Relaxed structures from a DFT study of Cr on W's site beside an adatom of H in free-standing monolayer 2H-WSe2

They can include metastable forms and reference structures, such as a clean host or a free molecule. Learned potentials proposed many of the starting structures, and made any amorphous part.

A slab (CrHSe72W35, charge -1, net moment 2 μB), relaxed in r2SCAN+rVV10:
109
Lattice="19.7951 0 0 -9.8975 17.143 0 0 0 19" pbc="T T F"
Se 0.006 2.024 7.197
Se 1.661 4.824 7.244
Se 3.3 1.904 7.259
Se 6.605 1.899 7.272
Se 9.909 1.898 7.289
Se 13.214 1.895 7.312
Se 16.507 1.864 7.329
Se 14.854 4.748 7.303
Se -1.659 4.788 7.286
Se 4.954 4.77 7.266
Se 8.256 4.757 7.284
Se 11.557 4.752 7.297
Se -3.303 7.627 7.292
Se -0.003 7.644 7.277
Se 3.304 7.642 7.275
Se 6.602 7.619 7.287
Se 9.902 7.612 7.297
Se 13.201 7.61 7.3
Se -4.953 10.474 7.296
Se -1.651 10.485 7.289
Se 1.652 10.49 7.289
Se 4.951 10.481 7.296
Se 8.244 10.465 7.313
Se 11.545 10.464 7.311
Se -6.608 13.322 7.291
Se -3.302 13.33 7.29
Se 0.006 13.337 7.291
Se 3.315 13.34 7.315
Se 6.609 13.333 7.328
Se 9.87 13.298 7.328
Se -8.254 16.165 7.279
Se -4.942 16.178 7.264
Se -1.644 16.186 7.284
Se 1.663 16.187 7.3
Se 4.981 16.182 7.334
Se 8.361 16.205 7.528
Cr 0.207 0.263 8.807
W 8.251 2.849 8.944
W -1.644 2.886 8.948
W 1.656 2.93 8.9
W 4.949 2.861 8.923
W 0.011 5.74 8.936
W 3.305 5.735 8.931
W 6.598 5.708 8.942
W 1.65 8.583 8.946
W -4.954 14.288 8.949
W -6.586 17.128 8.919
W -3.303 17.136 8.939
W 11.552 2.849 8.963
W 14.862 2.852 8.979
W -3.299 5.728 8.96
W 9.901 5.704 8.956
W 13.204 5.705 8.964
W -4.946 8.572 8.962
W -1.65 8.581 8.953
W 4.948 8.57 8.951
W 8.247 8.553 8.963
W 11.552 8.554 8.966
W -6.592 11.427 8.967
W -3.301 11.428 8.956
W -0.001 11.434 8.955
W 3.298 11.424 8.965
W 6.583 11.414 8.979
W 9.895 11.401 8.986
W 11.523 14.211 8.968
W -1.649 14.284 8.951
W 1.648 14.283 8.966
W 4.956 14.276 8.999
W 0.001 17.139 8.954
W 3.301 17.133 8.978
W 6.575 17.133 9.036
W 8.239 14.171 9.054
Se -8.313 16.212 10.538
Se 0.036 1.935 10.555
Se 3.283 1.908 10.565
Se 6.586 1.903 10.597
Se 9.892 1.9 10.618
Se 13.199 1.904 10.635
Se 16.527 1.925 10.648
Se -1.633 4.786 10.611
Se 1.661 4.79 10.6
Se 4.943 4.756 10.596
Se 8.243 4.751 10.61
Se 11.548 4.754 10.624
Se 14.856 4.765 10.632
Se -3.292 7.628 10.625
Se 0.004 7.63 10.611
Se 3.297 7.621 10.609
Se 6.591 7.601 10.616
Se 9.899 7.602 10.626
Se 13.204 7.609 10.628
Se 8.239 10.442 10.64
Se -4.944 10.476 10.628
Se -1.65 10.482 10.62
Se 1.643 10.475 10.621
Se 4.934 10.454 10.632
Se 11.562 10.451 10.635
Se -6.592 13.337 10.631
Se -3.304 13.338 10.614
Se -0.008 13.333 10.623
Se 3.284 13.322 10.638
Se -4.965 16.196 10.607
Se -1.66 16.191 10.612
Se 1.636 16.187 10.63
Se 6.561 13.267 10.688
Se 9.929 13.271 10.68
Se 4.914 16.182 10.669
Se 8.224 16.121 10.772
H 7.265 15.615 11.803

A slab (CrHSe72W35, charge -1, net moment 2 μB), relaxed in r2SCAN+rVV10:
109
Lattice="19.7951 0 0 -9.8975 17.143 0 0 0 19" pbc="T T F"
Se 3.303 1.909 7.7
Se 6.607 1.901 7.709
Se 9.911 1.899 7.725
Se 0.009 2.014 7.651
Se 14.855 4.746 7.741
Se -1.66 4.783 7.726
Se 1.661 4.821 7.683
Se 4.956 4.771 7.702
Se 8.258 4.758 7.719
Se 11.558 4.752 7.733
Se -3.304 7.626 7.727
Se -0.005 7.642 7.712
Se 3.303 7.642 7.709
Se 6.603 7.621 7.722
Se 9.902 7.614 7.733
Se 13.2 7.611 7.736
Se -4.956 10.476 7.732
Se -1.654 10.486 7.724
Se 1.649 10.491 7.723
Se 4.948 10.481 7.732
Se 11.542 10.469 7.75
Se -6.613 13.325 7.733
Se -3.306 13.333 7.727
Se 0.003 13.338 7.726
Se -8.259 16.171 7.736
Se -4.945 16.182 7.706
Se -1.644 16.188 7.72
Se 1.664 16.187 7.738
Se 13.218 1.893 7.754
Se 16.51 1.856 7.775
Se 8.244 10.47 7.754
Se 3.314 13.341 7.758
Se 6.603 13.333 7.772
Se 9.863 13.31 7.783
Se 4.982 16.18 7.783
Se 8.356 16.201 7.997
Cr 0.201 0.266 9.267
W 1.663 2.932 9.345
W -1.643 2.885 9.394
W 4.952 2.864 9.362
W 8.253 2.851 9.38
W 11.552 2.85 9.4
W 14.864 2.853 9.42
W -3.3 5.729 9.397
W 0.011 5.74 9.373
W 3.306 5.737 9.366
W 6.6 5.711 9.377
W 9.903 5.706 9.392
W 13.205 5.705 9.4
W -4.946 8.572 9.397
W -1.651 8.582 9.387
W 1.648 8.583 9.38
W 4.947 8.569 9.386
W 8.247 8.554 9.4
W 11.551 8.557 9.403
W -6.593 11.427 9.406
W -3.302 11.429 9.392
W -0.004 11.434 9.39
W 3.294 11.42 9.402
W 6.576 11.412 9.42
W 9.896 11.404 9.43
W 11.53 14.213 9.419
W -4.956 14.289 9.389
W -1.65 14.285 9.387
W 1.642 14.284 9.404
W 4.954 14.272 9.447
W -6.582 17.138 9.363
W -3.301 17.139 9.376
W 0.001 17.14 9.391
W 3.299 17.131 9.42
W 8.221 14.16 9.513
W 6.569 17.135 9.492
Se 3.292 1.917 11.01
Se 6.591 1.906 11.035
Se 0.039 1.961 11.007
Se -1.635 4.791 11.05
Se 1.664 4.797 11.039
Se 4.946 4.761 11.032
Se 8.245 4.753 11.046
Se 0.002 7.632 11.046
Se 3.296 7.623 11.044
Se -8.274 16.197 11.006
Se -4.958 16.2 11.046
Se -1.659 16.192 11.048
Se 9.892 1.901 11.055
Se 13.198 1.906 11.075
Se 16.525 1.925 11.096
Se 11.549 4.756 11.061
Se 14.856 4.768 11.07
Se -3.293 7.63 11.061
Se 6.591 7.602 11.052
Se 9.899 7.603 11.062
Se 13.204 7.61 11.064
Se 4.928 10.448 11.069
Se 8.236 10.441 11.078
Se -4.944 10.475 11.064
Se -1.652 10.482 11.054
Se 1.638 10.473 11.057
Se 11.562 10.451 11.075
Se 6.539 13.246 11.146
Se -6.586 13.331 11.076
Se -3.304 13.338 11.051
Se -0.012 13.332 11.06
Se 3.275 13.317 11.077
Se 9.925 13.272 11.126
Se 1.631 16.187 11.069
Se 4.896 16.178 11.123
H 9.353 16.66 11.141
Se 8.013 15.997 11.349

A slab (CrHSe72W35, charge -1, net moment 4 μB), relaxed in r2SCAN+rVV10:
109
Lattice="19.7951 0 0 -9.8975 17.143 0 0 0 19" pbc="T T F"
Se 3.321 1.908 7.217
Se -0.014 2.034 7.182
Se -1.667 4.823 7.235
Se 1.662 4.816 7.225
Se 4.956 4.775 7.249
Se -8.153 16.11 7.169
Se -4.898 16.169 7.228
Se 6.615 1.902 7.251
Se 9.906 1.9 7.273
Se 13.198 1.891 7.297
Se 16.496 1.867 7.328
Se 8.254 4.763 7.266
Se 11.549 4.756 7.281
Se 14.842 4.751 7.284
Se -3.307 7.631 7.273
Se 0 7.643 7.26
Se 3.304 7.641 7.258
Se 6.6 7.624 7.273
Se 9.896 7.619 7.28
Se 13.195 7.616 7.279
Se -4.948 10.47 7.273
Se -1.646 10.48 7.269
Se 1.652 10.486 7.274
Se 4.948 10.482 7.284
Se 8.238 10.476 7.301
Se 11.54 10.471 7.291
Se -6.586 13.302 7.261
Se -3.286 13.321 7.266
Se 0.01 13.331 7.275
Se 3.312 13.335 7.311
Se 6.601 13.343 7.324
Se 9.862 13.317 7.31
Se -1.63 16.181 7.262
Se 1.655 16.184 7.291
Se 4.941 16.172 7.31
Se 8.352 16.255 7.602
Cr 0.417 0.206 8.727
W 1.672 2.909 8.866
W 4.952 2.859 8.898
W 8.251 2.856 8.927
W 11.543 2.852 8.948
W -1.671 2.957 8.911
W -3.3 5.728 8.937
W 0 5.732 8.912
W 3.302 5.734 8.913
W 6.598 5.712 8.926
W 9.896 5.712 8.939
W 13.197 5.714 8.945
W -4.951 8.573 8.942
W -1.65 8.579 8.933
W 1.653 8.578 8.93
W 4.944 8.57 8.938
W 8.245 8.561 8.948
W 11.548 8.561 8.946
W -6.584 11.421 8.944
W -3.295 11.421 8.936
W -0.001 11.428 8.94
W 11.551 14.207 8.929
W -4.937 14.282 8.919
W -1.642 14.281 8.933
W -6.541 17.129 8.872
W -3.283 17.133 8.916
W -0.004 17.14 8.941
W 14.838 2.856 8.962
W 3.294 11.417 8.955
W 6.575 11.419 8.969
W 9.895 11.415 8.967
W 1.641 14.279 8.957
W 4.944 14.284 8.998
W 3.286 17.131 8.973
W 6.476 17.113 9.044
W 8.23 14.171 9.052
Se -0.014 1.905 10.481
Se 3.293 1.896 10.538
Se -8.254 16.198 10.508
Se 6.589 1.903 10.575
Se 9.885 1.904 10.604
Se 13.183 1.909 10.626
Se 16.517 1.943 10.617
Se -1.639 4.807 10.605
Se 1.655 4.766 10.57
Se 4.942 4.753 10.575
Se 8.241 4.756 10.595
Se 11.543 4.762 10.606
Se 14.846 4.772 10.611
Se -3.298 7.628 10.602
Se 0.004 7.622 10.589
Se 3.295 7.615 10.596
Se 6.591 7.605 10.601
Se 9.896 7.609 10.609
Se 13.199 7.616 10.61
Se -4.941 10.474 10.609
Se -1.65 10.475 10.604
Se 1.639 10.467 10.609
Se 4.931 10.45 10.622
Se 8.24 10.453 10.623
Se 11.561 10.459 10.613
Se -6.577 13.332 10.601
Se -3.298 13.332 10.592
Se -0.012 13.326 10.611
Se 3.274 13.312 10.629
Se -4.943 16.192 10.577
Se -1.657 16.187 10.597
Se 1.619 16.185 10.62
Se 6.554 13.267 10.683
Se 9.944 13.29 10.655
Se 8.194 16.136 10.742
Se 4.86 16.168 10.699
H 7.315 15.627 11.831

A slab (CrHSe72W35, charge -1, net moment 4 μB), relaxed in r2SCAN+rVV10:
109
Lattice="19.7951 0 0 -9.8975 17.143 0 0 0 19" pbc="T T F"
Se -8.161 16.119 7.64
Se 3.324 1.911 7.672
Se 6.619 1.903 7.704
Se 9.911 1.901 7.728
Se -0.012 2.024 7.653
Se 14.845 4.745 7.746
Se -1.668 4.815 7.696
Se 1.662 4.814 7.68
Se 4.959 4.777 7.7
Se 8.259 4.765 7.719
Se 11.554 4.756 7.739
Se -3.309 7.628 7.729
Se -0.002 7.641 7.714
Se 3.304 7.642 7.709
Se 6.604 7.628 7.726
Se 9.898 7.622 7.736
Se 13.195 7.615 7.737
Se -4.951 10.471 7.731
Se -1.649 10.48 7.723
Se 1.651 10.487 7.727
Se 4.948 10.485 7.74
Se -6.592 13.306 7.722
Se -3.291 13.323 7.722
Se 0.008 13.331 7.729
Se -4.904 16.173 7.687
Se -1.631 16.182 7.716
Se 1.657 16.183 7.749
Se 13.204 1.89 7.76
Se 16.502 1.855 7.803
Se 8.24 10.483 7.762
Se 11.538 10.476 7.75
Se 3.312 13.337 7.773
Se 6.598 13.348 7.79
Se 9.854 13.331 7.789
Se 4.945 16.169 7.779
Se 8.351 16.253 8.084
Cr 0.41 0.205 9.203
W 1.683 2.911 9.325
W -6.541 17.14 9.332
W 4.957 2.862 9.352
W 8.254 2.857 9.38
W 11.546 2.852 9.406
W 14.843 2.853 9.429
W -1.667 2.957 9.38
W -3.298 5.727 9.396
W 0 5.731 9.368
W 3.304 5.737 9.364
W 6.602 5.715 9.377
W 9.898 5.713 9.394
W 13.199 5.713 9.404
W -4.951 8.573 9.399
W -1.651 8.579 9.387
W 1.652 8.578 9.382
W 4.944 8.57 9.39
W 8.245 8.563 9.404
W 11.549 8.563 9.404
W -6.586 11.422 9.404
W -3.296 11.422 9.391
W -0.003 11.428 9.394
W 3.291 11.414 9.411
W 6.569 11.42 9.43
W 9.897 11.419 9.432
W 11.558 14.216 9.399
W -4.94 14.283 9.377
W -1.644 14.281 9.387
W 1.636 14.278 9.413
W -3.282 17.135 9.369
W -0.005 17.141 9.395
W 3.284 17.129 9.435
W 8.211 14.169 9.534
W 4.941 14.28 9.466
W 6.471 17.106 9.525
Se 0 1.939 10.96
Se 3.304 1.905 10.998
Se 6.593 1.905 11.028
Se 1.66 4.772 11.025
Se 4.946 4.758 11.027
Se 8.242 4.757 11.048
Se 0.005 7.624 11.043
Se 3.295 7.615 11.048
Se -3.298 13.333 11.048
Se -8.231 16.193 10.987
Se -4.94 16.196 11.032
Se 9.885 1.904 11.059
Se 13.182 1.909 11.088
Se 16.523 1.938 11.089
Se -1.637 4.813 11.067
Se 11.543 4.762 11.064
Se 14.849 4.773 11.073
Se -3.297 7.63 11.059
Se 6.591 7.605 11.055
Se 9.896 7.61 11.065
Se 13.2 7.617 11.068
Se 4.926 10.445 11.078
Se -4.94 10.474 11.065
Se -1.651 10.475 11.058
Se 1.635 10.465 11.063
Se 8.239 10.452 11.081
Se 11.562 10.459 11.075
Se -6.572 13.329 11.065
Se -0.017 13.324 11.066
Se 3.265 13.307 11.089
Se 9.941 13.294 11.121
Se -1.658 16.187 11.051
Se 1.613 16.183 11.078
H 9.246 16.78 11.086
Se 6.534 13.248 11.163
Se 4.839 16.163 11.174
Se 7.985 16.012 11.36

A slab (CrHSe72W35, charge -1, net moment 2 μB), relaxed in HSE06:
109
Lattice="19.7233 0 0 -9.8616 17.0809 0 0 0 19" pbc="T T F"
Se 0.004 2.039 7.199
Se 3.289 1.898 7.268
Se 6.583 1.893 7.28
Se 9.874 1.892 7.298
Se 13.165 1.888 7.322
Se 16.446 1.858 7.34
Se 8.227 4.74 7.292
Se 11.515 4.735 7.306
Se 14.799 4.733 7.312
Se -1.655 4.78 7.293
Se 1.656 4.815 7.251
Se 4.937 4.755 7.274
Se -3.292 7.603 7.301
Se -0.004 7.621 7.285
Se 3.292 7.618 7.283
Se 6.578 7.592 7.296
Se 9.866 7.584 7.306
Se 13.153 7.583 7.309
Se -4.935 10.437 7.304
Se -1.646 10.449 7.298
Se 4.932 10.444 7.305
Se 8.213 10.425 7.322
Se 11.504 10.425 7.319
Se 1.645 10.455 7.297
Se 9.832 13.245 7.337
Se -6.584 13.271 7.3
Se -3.289 13.282 7.298
Se 0.006 13.29 7.3
Se 3.303 13.292 7.325
Se 6.585 13.283 7.339
Se -8.214 16.098 7.278
Se -4.918 16.118 7.269
Se -1.636 16.128 7.293
Se 1.656 16.129 7.31
Se 4.957 16.123 7.343
Se 8.321 16.143 7.534
Cr 0.217 0.267 8.803
W 8.221 2.84 8.949
W 1.652 2.929 8.903
W 4.932 2.852 8.927
W 0.011 5.726 8.94
W 3.295 5.719 8.936
W 6.575 5.688 8.947
W -6.553 17.064 8.921
W -3.289 17.075 8.943
W 11.509 2.84 8.969
W 14.806 2.844 8.984
W -1.641 2.887 8.951
W -3.289 5.712 8.965
W 9.865 5.684 8.962
W 13.156 5.685 8.97
W -4.929 8.543 8.968
W 4.93 8.541 8.957
W 8.217 8.521 8.969
W 11.51 8.522 8.971
W -1.644 8.553 8.958
W 1.644 8.555 8.951
W -6.567 11.383 8.972
W -3.289 11.387 8.962
W -0.001 11.394 8.961
W 3.286 11.383 8.971
W 6.558 11.369 8.985
W 9.859 11.356 8.991
W -4.934 14.238 8.953
W -1.643 14.233 8.957
W 1.641 14.233 8.972
W 4.936 14.225 9.006
W 11.479 14.155 8.971
W 0.001 17.078 8.96
W 3.287 17.072 8.985
W 6.542 17.069 9.043
W 8.211 14.115 9.061
Se -8.278 16.154 10.537
Se 0.034 1.945 10.556
Se 3.271 1.901 10.562
Se 6.562 1.897 10.598
Se 9.855 1.894 10.62
Se 13.15 1.899 10.638
Se 16.467 1.922 10.647
Se 4.925 4.74 10.597
Se 8.213 4.734 10.612
Se 11.506 4.738 10.627
Se 14.802 4.75 10.634
Se -1.628 4.777 10.613
Se 1.657 4.779 10.601
Se -3.281 7.604 10.627
Se 0.004 7.607 10.613
Se 3.286 7.596 10.611
Se 6.567 7.573 10.618
Se 9.863 7.574 10.629
Se 13.156 7.582 10.63
Se -4.926 10.44 10.631
Se -1.644 10.446 10.622
Se 1.636 10.439 10.624
Se 4.915 10.415 10.635
Se 8.208 10.402 10.642
Se 11.52 10.412 10.637
Se -6.569 13.288 10.631
Se -3.292 13.291 10.616
Se -0.009 13.286 10.626
Se 3.271 13.273 10.641
Se -4.943 16.138 10.609
Se -1.654 16.133 10.614
Se 1.628 16.129 10.633
Se 6.536 13.216 10.689
Se 9.896 13.218 10.68
Se 4.89 16.122 10.675
Se 8.184 16.055 10.774
H 7.231 15.549 11.801

A slab (CrHSe72W35, charge -1, net moment 2 μB), relaxed in HSE06:
109
Lattice="19.7233 0 0 -9.8616 17.0809 0 0 0 19" pbc="T T F"
Se 3.292 1.901 7.702
Se 6.584 1.894 7.711
Se 9.876 1.893 7.727
Se 0.007 2.026 7.65
Se 8.229 4.742 7.721
Se 11.517 4.736 7.736
Se 14.801 4.73 7.743
Se -1.655 4.775 7.727
Se 1.657 4.811 7.685
Se 4.939 4.755 7.704
Se -3.292 7.602 7.73
Se -0.004 7.618 7.715
Se 3.292 7.617 7.711
Se 6.58 7.594 7.724
Se 9.867 7.586 7.735
Se 13.153 7.584 7.739
Se -4.936 10.439 7.735
Se -1.647 10.449 7.727
Se 4.931 10.444 7.735
Se 1.645 10.455 7.726
Se -6.588 13.274 7.737
Se -3.292 13.284 7.729
Se 0.005 13.29 7.729
Se -8.217 16.102 7.728
Se -4.92 16.121 7.705
Se -1.636 16.129 7.722
Se 1.658 16.129 7.742
Se 16.45 1.849 7.782
Se 13.17 1.887 7.757
Se 8.214 10.431 7.758
Se 11.502 10.43 7.753
Se 3.305 13.294 7.763
Se 6.582 13.285 7.78
Se 9.828 13.257 7.787
Se 4.96 16.121 7.787
Se 8.317 16.14 7.998
Cr 0.217 0.262 9.26
W 1.66 2.928 9.342
W 8.224 2.842 9.378
W 11.51 2.841 9.399
W 14.809 2.844 9.42
W -1.639 2.888 9.392
W 4.936 2.854 9.359
W -3.289 5.712 9.396
W 0.011 5.724 9.372
W 3.296 5.72 9.365
W 6.577 5.69 9.376
W 9.867 5.685 9.39
W 13.157 5.685 9.399
W -4.928 8.543 9.397
W 4.93 8.539 9.385
W 8.218 8.522 9.399
W 11.51 8.524 9.402
W -1.644 8.553 9.386
W 1.644 8.554 9.379
W -6.566 11.383 9.406
W -3.289 11.388 9.391
W -0.002 11.394 9.39
W 3.283 11.38 9.402
W 6.552 11.368 9.42
W 9.861 11.359 9.43
W -4.935 14.238 9.387
W -1.643 14.234 9.387
W 1.637 14.233 9.404
W 4.936 14.223 9.449
W 11.487 14.158 9.418
W -6.548 17.074 9.36
W -3.286 17.076 9.374
W 0.001 17.079 9.39
W 3.285 17.07 9.421
W 8.197 14.107 9.516
W 6.535 17.07 9.494
Se 3.281 1.909 11.002
Se 6.567 1.899 11.029
Se 0.036 1.97 11.004
Se 4.929 4.744 11.027
Se 8.215 4.736 11.041
Se -1.63 4.783 11.047
Se 1.66 4.785 11.034
Se 0.004 7.607 11.042
Se 3.285 7.597 11.04
Se 6.568 7.574 11.047
Se -3.291 13.29 11.046
Se -8.238 16.138 11.002
Se -4.935 16.14 11.042
Se -1.652 16.134 11.044
Se 9.856 1.895 11.05
Se 13.149 1.901 11.071
Se 16.465 1.922 11.09
Se 11.507 4.739 11.056
Se 14.802 4.752 11.066
Se -3.281 7.605 11.057
Se 9.863 7.574 11.058
Se 13.157 7.583 11.06
Se -4.924 10.438 11.061
Se -1.644 10.445 11.051
Se 1.633 10.436 11.053
Se 4.91 10.41 11.067
Se 8.207 10.401 11.075
Se 11.522 10.41 11.072
Se 6.517 13.195 11.142
Se 9.894 13.218 11.123
Se -6.561 13.282 11.07
Se -0.012 13.285 11.057
Se 3.264 13.269 11.075
Se 1.624 16.129 11.066
Se 4.871 16.12 11.124
H 9.283 16.632 11.213
Se 7.969 15.931 11.35

A slab (CrHSe72W35, charge -1, net moment 4 μB), relaxed in HSE06:
109
Lattice="19.7233 0 0 -9.8616 17.0809 0 0 0 19" pbc="T T F"
Se 3.309 1.903 7.225
Se -0.015 2.043 7.186
Se -1.662 4.812 7.242
Se 1.658 4.806 7.231
Se -8.119 16.048 7.175
Se -4.878 16.111 7.234
Se 6.593 1.895 7.257
Se 9.872 1.894 7.281
Se 13.15 1.885 7.306
Se 16.435 1.863 7.339
Se 8.226 4.746 7.273
Se 11.508 4.74 7.29
Se 14.788 4.736 7.293
Se 4.939 4.76 7.255
Se -3.295 7.607 7.28
Se 0.001 7.62 7.267
Se 3.293 7.617 7.265
Se 6.577 7.598 7.28
Se 9.861 7.591 7.288
Se 13.148 7.589 7.287
Se -4.929 10.433 7.281
Se -1.64 10.445 7.277
Se 4.93 10.445 7.292
Se 8.208 10.436 7.309
Se 11.501 10.431 7.299
Se 1.647 10.451 7.282
Se -6.561 13.252 7.269
Se -3.274 13.274 7.274
Se 0.011 13.284 7.283
Se 3.3 13.289 7.319
Se 6.578 13.294 7.333
Se 9.828 13.263 7.319
Se -1.623 16.123 7.27
Se 1.649 16.126 7.3
Se 4.921 16.114 7.318
Se 8.314 16.191 7.599
Cr 0.41 0.211 8.727
W 8.222 2.846 8.93
W 1.672 2.908 8.869
W 4.936 2.85 8.9
W -1.665 2.955 8.915
W -3.288 5.712 8.941
W 0 5.716 8.915
W 3.291 5.718 8.916
W 6.575 5.692 8.929
W 9.861 5.691 8.944
W 13.15 5.694 8.95
W -4.932 8.544 8.947
W 4.928 8.54 8.942
W -1.643 8.552 8.938
W 1.647 8.55 8.934
W -6.558 11.378 8.949
W -3.283 11.381 8.941
W 0 11.389 8.945
W -4.918 14.232 8.923
W -1.636 14.23 8.938
W 11.509 14.15 8.932
W -6.511 17.069 8.875
W -3.27 17.072 8.919
W -0.003 17.079 8.945
W 11.502 2.843 8.953
W 14.782 2.849 8.967
W 8.215 8.529 8.953
W 11.507 8.529 8.951
W 3.283 11.377 8.96
W 6.55 11.375 8.974
W 9.861 11.369 8.971
W 1.636 14.229 8.962
W 4.925 14.233 9.002
W 3.272 17.07 8.978
W 6.451 17.051 9.048
W 8.203 14.115 9.055
Se -0.011 1.913 10.485
Se 3.282 1.891 10.535
Se -8.22 16.14 10.509
Se 6.565 1.897 10.574
Se 9.849 1.898 10.605
Se 13.135 1.904 10.628
Se 16.459 1.942 10.616
Se 4.925 4.737 10.574
Se 8.211 4.739 10.595
Se 11.501 4.745 10.608
Se -1.632 4.796 10.606
Se 1.651 4.755 10.57
Se 14.794 4.758 10.613
Se -3.285 7.604 10.604
Se 0.005 7.598 10.59
Se 3.284 7.589 10.596
Se 6.567 7.577 10.602
Se 9.861 7.581 10.611
Se 13.152 7.589 10.612
Se -4.922 10.438 10.611
Se -1.643 10.44 10.605
Se 1.633 10.431 10.61
Se 4.913 10.413 10.624
Se 8.211 10.413 10.624
Se 11.521 10.42 10.615
Se -6.553 13.283 10.601
Se -3.286 13.286 10.593
Se -0.012 13.279 10.613
Se 3.263 13.265 10.632
Se -4.923 16.135 10.577
Se -1.651 16.129 10.598
Se 1.613 16.127 10.623
Se 6.531 13.218 10.683
Se 9.912 13.236 10.655
Se 4.842 16.11 10.701
Se 8.163 16.074 10.734
H 7.289 15.568 11.825

A slab (CrHSe72W35, charge -1, net moment 4 μB), relaxed in HSE06:
109
Lattice="19.7233 0 0 -9.8616 17.0809 0 0 0 19" pbc="T T F"
Se -8.124 16.055 7.642
Se 3.313 1.905 7.677
Se 6.597 1.897 7.706
Se 9.877 1.895 7.73
Se -0.013 2.034 7.653
Se 8.23 4.749 7.72
Se 11.513 4.74 7.741
Se 14.792 4.73 7.75
Se -1.662 4.805 7.699
Se 1.658 4.804 7.682
Se 4.942 4.762 7.702
Se -3.296 7.604 7.732
Se 0 7.617 7.716
Se 3.294 7.618 7.711
Se 6.581 7.601 7.727
Se 9.864 7.595 7.738
Se 13.149 7.589 7.739
Se -4.931 10.435 7.734
Se -1.642 10.445 7.726
Se 4.93 10.448 7.742
Se 1.646 10.452 7.73
Se -6.567 13.257 7.727
Se -3.278 13.276 7.725
Se 0.01 13.285 7.732
Se -4.882 16.114 7.689
Se -1.623 16.124 7.718
Se 13.157 1.884 7.763
Se 16.442 1.851 7.809
Se 8.211 10.444 7.765
Se 11.499 10.437 7.754
Se 3.303 13.291 7.776
Se 6.577 13.3 7.796
Se 9.82 13.277 7.792
Se 1.652 16.126 7.751
Se 4.927 16.112 7.785
Se 8.314 16.189 8.078
Cr 0.402 0.207 9.197
W 1.683 2.911 9.324
W -6.509 17.078 9.332
W 9.858 -0.001 9.395
W 8.225 2.848 9.378
W 11.505 2.843 9.405
W 14.788 2.845 9.429
W 4.941 2.853 9.35
W -1.662 2.955 9.379
W -3.286 5.712 9.396
W 0.001 5.716 9.367
W 3.294 5.72 9.363
W 6.579 5.695 9.376
W 9.863 5.692 9.393
W 13.152 5.694 9.403
W -4.932 8.544 9.398
W 4.928 8.54 9.389
W 8.217 8.531 9.403
W 11.508 8.531 9.403
W -1.644 8.552 9.387
W 1.647 8.55 9.381
W -6.559 11.38 9.404
W -3.283 11.382 9.391
W -0.002 11.388 9.393
W 3.28 11.375 9.41
W 6.546 11.376 9.429
W 9.863 11.373 9.431
W -4.92 14.233 9.377
W -1.637 14.231 9.387
W 1.632 14.228 9.413
W 11.514 14.159 9.399
W -3.268 17.074 9.368
W 3.27 17.069 9.435
W 8.188 14.116 9.535
W 4.923 14.23 9.468
W 6.449 17.044 9.527
Se 0.002 1.944 10.956
Se 3.293 1.9 10.991
Se 6.57 1.9 11.023
Se 4.929 4.742 11.021
Se 8.213 4.741 11.043
Se 1.657 4.762 11.021
Se 0.006 7.6 11.039
Se 3.285 7.59 11.043
Se 6.568 7.578 11.05
Se -3.285 13.287 11.044
Se -8.197 16.136 10.984
Se -4.918 16.138 11.03
Se -1.65 16.13 11.047
Se 9.85 1.899 11.054
Se 13.134 1.904 11.084
Se 16.465 1.939 11.084
Se 11.502 4.747 11.059
Se -1.631 4.803 11.063
Se 14.795 4.759 11.068
Se -3.284 7.606 11.056
Se 9.862 7.582 11.061
Se 13.153 7.59 11.064
Se -4.92 10.438 11.062
Se -1.643 10.44 11.054
Se 1.63 10.429 11.059
Se 4.909 10.408 11.075
Se 8.21 10.412 11.077
Se 11.523 10.42 11.071
Se 9.91 13.238 11.119
Se -6.548 13.281 11.061
Se -0.015 13.278 11.062
Se 3.254 13.26 11.086
Se 1.607 16.126 11.075
Se 6.512 13.197 11.158
Se 4.82 16.106 11.171
H 9.209 16.717 11.151
Se 7.947 15.945 11.358
